Relaxed crystal structures

VFeOsAl (F-43m), relaxed in r2SCAN:
{"group": "F-43m", "cell": {"a": 5.855}, "sites": [["Al", "4a", 0, 0, 0], ["V", "4b", 0.5, 0.5, 0.5], ["Fe", "4c", 0.25, 0.25, 0.25], ["Os", "4d", 0.75, 0.75, 0.75]]}

TaFeOsAl (F-43m), relaxed in r2SCAN:
{"group": "F-43m", "cell": {"a": 6.056}, "sites": [["Al", "4a", 0, 0, 0], ["Ta", "4b", 0.5, 0.5, 0.5], ["Fe", "4c", 0.25, 0.25, 0.25], ["Os", "4d", 0.75, 0.75, 0.75]]}

TaReIrAl (F-43m), relaxed in r2SCAN:
{"group": "F-43m", "cell": {"a": 6.219}, "sites": [["Al", "4a", 0, 0, 0], ["Ta", "4b", 0.5, 0.5, 0.5], ["Re", "4c", 0.25, 0.25, 0.25], ["Ir", "4d", 0.75, 0.75, 0.75]]}

HfOsIrAl (F-43m), relaxed in r2SCAN:
{"group": "F-43m", "cell": {"a": 6.267}, "sites": [["Al", "4a", 0, 0, 0], ["Hf", "4b", 0.5, 0.5, 0.5], ["Os", "4c", 0.25, 0.25, 0.25], ["Ir", "4d", 0.75, 0.75, 0.75]]}
